Relaxed surfaces of Rh2W3O12 (Cmm2)

Miller indices refer to the conventional cell with roughly a = 6.5 Å, b = 6.6 Å, c = 9.2 Å. A slab's termination, or an adsorbate's site, needn't be the most stable one. Unless it was free, the lattice is the bulk crystal's, which may come from another functional.

A (100) slab (36 O, 6 Rh and 9 W atoms), relaxed in RPBE:
51
Lattice="6.681 0 0 0 8.9944 0 0 0 24.473" pbc="T T F"
O 0 0.782 6.052
O 0 3.324 7.196
O 0 6.031 7.382
W 0 1.548 7.577
O 1.958 1.817 8.094
O 4.723 1.817 8.094
O 2.107 4.39 8.671
O 4.574 4.39 8.671
O 0 0.129 8.849
W 3.341 2.854 8.776
Rh 0 4.474 8.802
Rh 3.341 6.022 8.799
W 0 7.202 8.779
O 1.883 7.312 8.775
O 4.798 7.312 8.775
O 0 5.975 10.227
O 0 3.088 10.343
O 3.341 2.632 10.575
O 3.341 5.955 10.732
O 3.341 8.879 10.994
W 3.341 1.217 12.236
O 1.497 1.679 12.236
O 5.184 1.679 12.236
W 0 2.961 12.236
O 1.367 4.409 12.236
O 5.314 4.409 12.236
Rh 3.341 4.541 12.236
Rh 0 5.917 12.236
O 1.484 7.212 12.236
W 3.341 7.224 12.236
O 5.197 7.212 12.236
O 3.341 8.879 13.479
O 3.341 5.955 13.741
O 3.341 2.632 13.898
O 0 3.088 14.13
O 0 5.975 14.246
O 0 0.129 15.624
W 3.341 2.854 15.697
Rh 0 4.474 15.671
Rh 3.341 6.022 15.674
W 0 7.202 15.694
O 1.883 7.312 15.698
O 4.798 7.312 15.698
O 2.107 4.39 15.802
O 4.574 4.39 15.802
O 1.958 1.817 16.379
O 4.723 1.817 16.379
W 0 1.548 16.896
O 0 6.031 17.091
O 0 3.324 17.277
O 0 0.782 18.421

A (100) slab with O added as an adsorbate (37 O, 6 Rh and 9 W atoms), relaxed in RPBE with the first 34 atoms held:
52
Lattice="6.681 0 0 0 8.9944 0 0 0 24.473" pbc="T T F"
O 0 0.782 4.802
O 0 3.324 5.946
O 0 6.031 6.132
W 0 1.548 6.327
O 1.958 1.817 6.844
O 4.723 1.817 6.844
O 2.107 4.39 7.421
O 4.574 4.39 7.421
W 3.341 2.854 7.526
Rh 3.341 6.022 7.549
W 0 7.202 7.529
O 1.883 7.312 7.525
O 4.798 7.312 7.525
O 0 0.129 7.599
Rh 0 4.474 7.552
O 0 5.975 8.977
O 0 3.088 9.093
O 3.341 2.632 9.325
O 3.341 5.955 9.482
O 3.341 8.879 9.744
W 3.341 1.217 10.986
O 1.497 1.679 10.986
O 5.184 1.679 10.986
W 0 2.961 10.986
O 1.367 4.409 10.986
O 5.314 4.409 10.986
Rh 3.341 4.541 10.986
Rh 0 5.917 10.986
O 1.484 7.212 10.986
W 3.341 7.224 10.986
O 5.197 7.212 10.986
O 3.341 8.879 12.229
O 3.341 5.955 12.491
O 3.341 2.632 12.648
O -0.001 3.073 12.88
O 6.68 5.942 12.972
O 6.68 0.117 14.359
W 3.337 2.826 14.447
Rh 6.679 4.461 14.405
W 6.677 7.189 14.404
O 1.879 7.297 14.358
O 4.798 7.3 14.356
O 2.096 4.367 14.513
O 4.582 4.366 14.51
Rh 3.338 5.98 14.556
O 1.955 1.796 15.119
O 4.719 1.795 15.119
W 6.677 1.528 15.64
O 6.677 6.041 15.806
O 6.677 3.308 16.006
O 3.347 6.132 16.304
O 6.676 0.771 17.166

A (100) slab with O added as an adsorbate (37 O, 6 Rh and 9 W atoms), relaxed in RPBE with the first 34 atoms held:
52
Lattice="6.681 0 0 0 8.9944 0 0 0 24.473" pbc="T T F"
O 0 0.782 4.802
O 0 3.324 5.946
O 0 6.031 6.132
W 0 1.548 6.327
O 1.958 1.817 6.844
O 4.723 1.817 6.844
O 2.107 4.39 7.421
O 4.574 4.39 7.421
W 3.341 2.854 7.526
Rh 3.341 6.022 7.549
W 0 7.202 7.529
O 1.883 7.312 7.525
O 4.798 7.312 7.525
O 0 0.129 7.599
Rh 0 4.474 7.552
O 0 5.975 8.977
O 0 3.088 9.093
O 3.341 2.632 9.325
O 3.341 5.955 9.482
O 3.341 8.879 9.744
W 3.341 1.217 10.986
O 1.497 1.679 10.986
O 5.184 1.679 10.986
W 0 2.961 10.986
O 1.367 4.409 10.986
O 5.314 4.409 10.986
Rh 3.341 4.541 10.986
Rh 0 5.917 10.986
O 1.484 7.212 10.986
W 3.341 7.224 10.986
O 5.197 7.212 10.986
O 3.341 8.879 12.229
O 3.341 5.955 12.491
O 3.341 2.632 12.648
O 0 3.054 12.856
O 0 5.938 12.983
O 0 8.914 14.186
O 2.011 4.33 14.327
O 4.67 4.33 14.327
Rh 0 4.399 14.387
Rh 3.341 5.824 14.389
W 0 7.069 14.473
O 1.898 7.116 14.564
O 4.783 7.116 14.564
W 3.341 2.687 14.762
O 1.883 1.538 14.923
O 4.798 1.538 14.923
W 0 1.359 15.49
O 0 3.135 15.898
O 0 5.825 15.85
O 3.341 3.32 16.374
O 0 0.535 16.987

A (100) slab with CO added as an adsorbate (1 C, 37 O, 6 Rh and 9 W atoms), relaxed in RPBE with the first 34 atoms held:
53
Lattice="6.681 0 0 0 8.9944 0 0 0 24.473" pbc="T T F"
O 0 0.782 4.802
O 0 3.324 5.946
O 0 6.031 6.132
W 0 1.548 6.327
O 1.958 1.817 6.844
O 4.723 1.817 6.844
O 2.107 4.39 7.421
O 4.574 4.39 7.421
W 3.341 2.854 7.526
Rh 3.341 6.022 7.549
W 0 7.202 7.529
O 1.883 7.312 7.525
O 4.798 7.312 7.525
O 0 0.129 7.599
Rh 0 4.474 7.552
O 0 5.975 8.977
O 0 3.088 9.093
O 3.341 2.632 9.325
O 3.341 5.955 9.482
O 3.341 8.879 9.744
W 3.341 1.217 10.986
O 1.497 1.679 10.986
O 5.184 1.679 10.986
W 0 2.961 10.986
O 1.367 4.409 10.986
O 5.314 4.409 10.986
Rh 3.341 4.541 10.986
Rh 0 5.917 10.986
O 1.484 7.212 10.986
W 3.341 7.224 10.986
O 5.197 7.212 10.986
O 3.341 8.879 12.229
O 3.341 5.955 12.491
O 3.341 2.632 12.648
O 0 3.074 12.884
O -0.001 5.963 12.986
O 6.68 0.146 14.266
W 3.341 2.841 14.44
Rh 0 4.466 14.414
W 0 7.209 14.402
O 1.872 7.35 14.434
O 4.808 7.349 14.434
O 2.099 4.367 14.548
O 4.582 4.367 14.548
Rh 3.34 6.011 14.586
O 1.963 1.79 15.102
O 4.718 1.79 15.102
W 0.001 1.518 15.582
O 0 6.042 15.813
O 6.68 3.29 16.005
C 3.34 6.185 16.429
O 0.001 0.704 17.085
O 3.34 6.329 17.567

A (100) slab with CO added as an adsorbate (1 C, 37 O, 6 Rh and 9 W atoms), relaxed in RPBE with the first 34 atoms held:
53
Lattice="6.681 0 0 0 8.9944 0 0 0 24.473" pbc="T T F"
O 0 0.782 4.802
O 0 3.324 5.946
O 0 6.031 6.132
W 0 1.548 6.327
O 1.958 1.817 6.844
O 4.723 1.817 6.844
O 2.107 4.39 7.421
O 4.574 4.39 7.421
W 3.341 2.854 7.526
Rh 3.341 6.022 7.549
W 0 7.202 7.529
O 1.883 7.312 7.525
O 4.798 7.312 7.525
O 0 0.129 7.599
Rh 0 4.474 7.552
O 0 5.975 8.977
O 0 3.088 9.093
O 3.341 2.632 9.325
O 3.341 5.955 9.482
O 3.341 8.879 9.744
W 3.341 1.217 10.986
O 1.497 1.679 10.986
O 5.184 1.679 10.986
W 0 2.961 10.986
O 1.367 4.409 10.986
O 5.314 4.409 10.986
Rh 3.341 4.541 10.986
Rh 0 5.917 10.986
O 1.484 7.212 10.986
W 3.341 7.224 10.986
O 5.197 7.212 10.986
O 3.341 8.879 12.229
O 3.341 5.955 12.491
O 3.341 2.632 12.648
O 0.014 3.031 12.916
O 0.072 6.007 13.049
O 0.129 0.001 14.218
W 3.354 2.794 14.437
Rh 0.019 4.418 14.439
W 6.51 7.149 14.492
O 4.751 7.372 14.53
O 2.121 4.317 14.631
O 4.576 4.322 14.606
Rh 3.35 5.921 14.646
O 4.766 1.697 15.009
O 1.978 1.723 15.076
O 2.014 7.473 15.209
W 0.012 1.465 15.516
O 6.631 5.982 15.87
O 0.009 3.209 16.005
C 2.609 6.851 16.218
O 6.652 0.627 17.002
O 2.655 6.915 17.406
